Relaxed structures: Fm-3m LiF(100) on Pnnm CaCl2(010)

6 cells of LiF(100) on 2 of CaCl2(010), with [001] along [001]; the film is strained by +4.4% and +4.3% in the plane and −2.4% along its normal. The learned potential PET-MAD placed the film on the substrate, for up to three pairs of terminations. DFT then relaxed up to 6 Å on each side of the interface, with the rest of the substrate held and the rest of the film rigid, and the same atoms of each slab alone.

The interface (12 Ca, 24 Cl, 54 F and 54 Li atoms), relaxed in r2SCAN+rVV10:
144
Lattice="4.1424 0 0 0 12.407 0 0 0 50.4" pbc="T T F"
Cl 0.005 4.192 7.28
Cl 0.005 10.395 7.28
Ca 2.074 3.147 8.566
Ca 2.074 9.351 8.566
Cl 0.004 1.544 9.521
Cl 0.004 7.747 9.521
Cl 2.073 4.706 10.769
Cl 2.073 10.91 10.769
Ca 0 0 11.759
Ca 0 6.204 11.759
Cl 2.071 1.423 12.832
Cl 2.071 7.627 12.832
Cl 0 4.525 13.907
Cl 0 10.728 13.907
Ca 2.071 3.102 14.987
Ca 2.071 9.305 14.987
Cl 0 1.679 16.068
Cl 0 7.882 16.068
Cl 2.071 4.78 17.143
Cl 2.071 10.984 17.143
Ca 0 0 18.223
Ca 0 6.204 18.223
Cl 2.071 1.423 19.304
Cl 2.071 7.627 19.304
Cl 0 4.525 20.378
Cl 0 10.728 20.378
Ca 2.074 3.096 21.434
Ca 2.073 9.307 21.472
Cl 0.005 1.587 22.349
Cl 0.003 7.731 22.266
Cl 2.081 4.667 23.721
Cl 2.087 10.971 23.72
Ca 0.011 6.254 24.535
Ca 0.019 0.144 24.637
Cl 2.08 7.869 25.169
Cl 2.09 1.667 25.327
F 0.028 5.364 26.817
F 0.03 0.197 27.058
Li 0.072 3.359 27.316
Li 2.118 0.356 27.361
Li 2.144 5.253 27.404
F 2.11 3.455 27.541
Li 2.122 8.935 27.513
Li 0.051 10.833 27.636
F 2.11 10.885 27.571
Li 0.065 7.122 27.723
F 0.041 8.975 27.681
F 2.114 7.018 27.852
F 2.117 0.815 29.279
F 0.048 2.971 29.342
Li 2.122 2.994 29.346
Li 0.046 0.774 29.384
Li 2.118 11.035 29.494
F 0.046 11.143 29.525
F 2.123 5.009 29.619
F 0.048 6.949 29.629
Li 0.047 9.04 29.584
F 2.118 9.067 29.625
Li 0.053 4.983 29.684
Li 2.124 7.01 29.658
F 0.048 0.845 31.382
Li 2.119 0.834 31.394
Li 0.05 2.856 31.422
F 2.12 2.852 31.413
F 0.05 4.906 31.523
Li 2.122 4.923 31.508
Li 0.05 7.037 31.528
F 2.121 7.023 31.542
F 0.049 9.094 31.505
Li 2.12 9.096 31.506
Li 0.049 11.174 31.458
F 2.119 11.2 31.457
Li 0.05 0.818 33.418
F 2.121 0.818 33.418
F 0.05 2.886 33.418
Li 2.121 2.886 33.418
Li 0.05 4.954 33.418
F 2.121 4.954 33.418
F 0.05 7.022 33.418
Li 2.121 7.022 33.418
Li 0.05 9.089 33.418
F 2.121 9.089 33.418
F 0.05 11.157 33.418
Li 2.121 11.157 33.418
F 0.05 0.818 35.354
Li 2.121 0.818 35.354
Li 0.05 2.886 35.354
F 2.121 2.886 35.354
F 0.05 4.954 35.354
Li 2.121 4.954 35.354
Li 0.05 7.022 35.354
F 2.121 7.022 35.354
F 0.05 9.089 35.354
Li 2.121 9.089 35.354
Li 0.05 11.157 35.354
F 2.121 11.157 35.354
Li 0.05 0.818 37.289
F 2.121 0.818 37.289
F 0.05 2.886 37.289
Li 2.121 2.886 37.289
Li 0.05 4.954 37.289
F 2.121 4.954 37.289
F 0.05 7.022 37.289
Li 2.121 7.022 37.289
Li 0.05 9.089 37.289
F 2.121 9.089 37.289
F 0.05 11.157 37.289
Li 2.121 11.157 37.289
F 0.05 0.818 39.224
Li 2.121 0.818 39.224
Li 0.05 2.886 39.224
F 2.121 2.886 39.224
F 0.05 4.954 39.224
Li 2.121 4.954 39.224
Li 0.05 7.022 39.224
F 2.121 7.022 39.224
F 0.05 9.089 39.224
Li 2.121 9.089 39.224
Li 0.05 11.157 39.224
F 2.121 11.157 39.224
Li 0.062 0.824 41.175
F 2.119 0.816 41.163
F 0.048 2.884 41.163
Li 2.133 2.892 41.175
Li 0.062 4.96 41.175
F 2.119 4.952 41.163
F 0.048 7.019 41.163
Li 2.133 7.028 41.175
Li 0.062 9.096 41.175
F 2.119 9.087 41.163
F 0.048 11.155 41.163
Li 2.133 11.164 41.175
F 0.051 0.818 43.144
Li 2.124 0.818 43.067
Li 0.052 2.886 43.067
F 2.123 2.885 43.144
F 0.051 4.953 43.144
Li 2.124 4.954 43.067
Li 0.052 7.022 43.067
F 2.123 7.021 43.144
F 0.051 9.089 43.144
Li 2.124 9.089 43.067
Li 0.052 11.157 43.067
F 2.123 11.157 43.144

The strained slab of Fm-3m LiF(100) alone (54 F and 54 Li atoms), relaxed in r2SCAN+rVV10:
108
Lattice="4.1424 0 0 0 12.407 0 0 0 28.8" pbc="T T F"
F 0.056 0.839 6.625
F 2.128 2.908 6.624
F 0.056 4.975 6.624
F 2.128 7.045 6.623
F 0.056 9.111 6.624
F 2.127 11.179 6.624
Li 2.127 0.833 6.684
Li 0.056 2.903 6.684
Li 2.127 4.969 6.683
Li 0.055 7.041 6.683
Li 2.127 9.106 6.683
Li 0.058 11.172 6.684
Li 0.053 0.836 8.576
F 2.128 0.839 8.59
F 0.055 2.908 8.59
Li 2.129 2.905 8.576
Li 0.056 4.973 8.576
F 2.127 4.976 8.59
F 0.057 7.044 8.59
Li 2.125 7.04 8.577
Li 0.056 9.107 8.578
F 2.127 9.111 8.59
F 0.056 11.178 8.59
Li 2.127 11.175 8.577
F 0.056 0.84 10.527
Li 2.126 0.838 10.528
Li 0.053 2.905 10.529
F 2.127 2.908 10.527
F 0.056 4.976 10.527
Li 2.123 4.973 10.528
Li 0.052 7.042 10.529
F 2.128 7.044 10.527
F 0.056 9.111 10.527
Li 2.126 9.109 10.528
Li 0.062 11.177 10.529
F 2.123 11.179 10.527
Li 0.055 0.84 12.468
F 2.126 0.84 12.468
F 0.055 2.908 12.468
Li 2.126 2.908 12.468
Li 0.055 4.976 12.468
F 2.126 4.976 12.468
F 0.055 7.044 12.468
Li 2.126 7.044 12.468
Li 0.055 9.111 12.468
F 2.126 9.111 12.468
F 0.055 11.179 12.468
Li 2.126 11.179 12.468
F 0.055 0.84 14.404
Li 2.126 0.84 14.404
Li 0.055 2.908 14.404
F 2.126 2.908 14.404
F 0.055 4.976 14.404
Li 2.126 4.976 14.404
Li 0.055 7.044 14.404
F 2.126 7.044 14.404
F 0.055 9.111 14.404
Li 2.126 9.111 14.404
Li 0.055 11.179 14.404
F 2.126 11.179 14.404
Li 0.055 0.84 16.339
F 2.126 0.84 16.339
F 0.055 2.908 16.339
Li 2.126 2.908 16.339
Li 0.055 4.976 16.339
F 2.126 4.976 16.339
F 0.055 7.044 16.339
Li 2.126 7.044 16.339
Li 0.055 9.111 16.339
F 2.126 9.111 16.339
F 0.055 11.179 16.339
Li 2.126 11.179 16.339
F 0.055 0.84 18.274
Li 2.126 0.84 18.274
Li 0.055 2.908 18.274
F 2.126 2.908 18.274
F 0.055 4.976 18.274
Li 2.126 4.976 18.274
Li 0.055 7.044 18.274
F 2.126 7.044 18.274
F 0.055 9.111 18.274
Li 2.126 9.111 18.274
Li 0.055 11.179 18.274
F 2.126 11.179 18.274
Li 0.067 0.846 20.225
F 2.124 0.838 20.213
F 0.053 2.906 20.213
Li 2.138 2.914 20.225
Li 0.067 4.982 20.225
F 2.124 4.974 20.213
F 0.053 7.042 20.213
Li 2.138 7.05 20.225
Li 0.067 9.118 20.225
F 2.124 9.109 20.213
F 0.053 11.177 20.213
Li 2.138 11.186 20.225
Li 2.129 0.84 22.117
Li 0.058 2.908 22.117
Li 2.129 4.976 22.117
Li 0.058 7.044 22.117
Li 2.129 9.112 22.117
Li 0.058 11.18 22.117
F 0.056 0.84 22.194
F 2.128 2.908 22.194
F 0.056 4.976 22.194
F 2.128 7.043 22.194
F 0.056 9.111 22.194
F 2.128 11.179 22.194
